Crystal record: RbSn2AsBr2 (P-6m2)

This crystal was built from KSn2AsBr2 (P-6m2; itself a randomly generated crystal) by replacing K by Rb.

The geometry is from PBEsol (GPAW, 550 eV cutoff) under symmetry constraints. Values from the machine-learned potential SevenNet-l3i5 follow a separate relaxation.

Computing times, on virtual CPUs of a shared server
Method | k-points | One run
PBEsol (GPAW) | 10×10×3 | 2 min on 2 CPUs
SevenNet-l3i5 | n/a | under 1 s on 1 CPU
One run is the wall time to compute the 6-atom cell from scratch, at fixed geometry with those k-points, plus any analysis of its bands, orbitals and charges, which differs between methods.

The formation energy's elemental references include the Br2 molecule.

Property | Method and value
Formation energy (eV/atom) | PBEsol gives −0.768, SevenNet-l3i5 gives −0.773
Volume per atom (Å³) | PBEsol gives 31.04, SevenNet-l3i5 gives 33.99
Bulk modulus (GPa) | PBEsol gives 31
Shear modulus (GPa) | PBEsol gives 13
Debye temperature from elasticity (K) | PBEsol gives 169
Highest TO phonon at Γ (cm⁻¹) | PBEsol gives 158, SevenNet-l3i5 gives 131

It has no band gap in PBEsol.

At 0 K, PBEsol finds no imaginary vibration at the zone centre, though SevenNet-l3i5 finds a vibration that is very soft or unstable.

The crystal is hexagonal (P-6m2). Its primitive cell in extended XYZ format, in Å:
6
Lattice="4.1936 0 0 -2.0968 3.6318 0 0 0 12.2284" pbc="T T T"
Rb 2.097 1.211 6.114
As 0 2.421 0
Br 0 0 8.376
Br 0 0 3.853
Sn 2.097 1.211 10.554
Sn 2.097 1.211 1.674

Rb has 6 Br at 3.31 Å.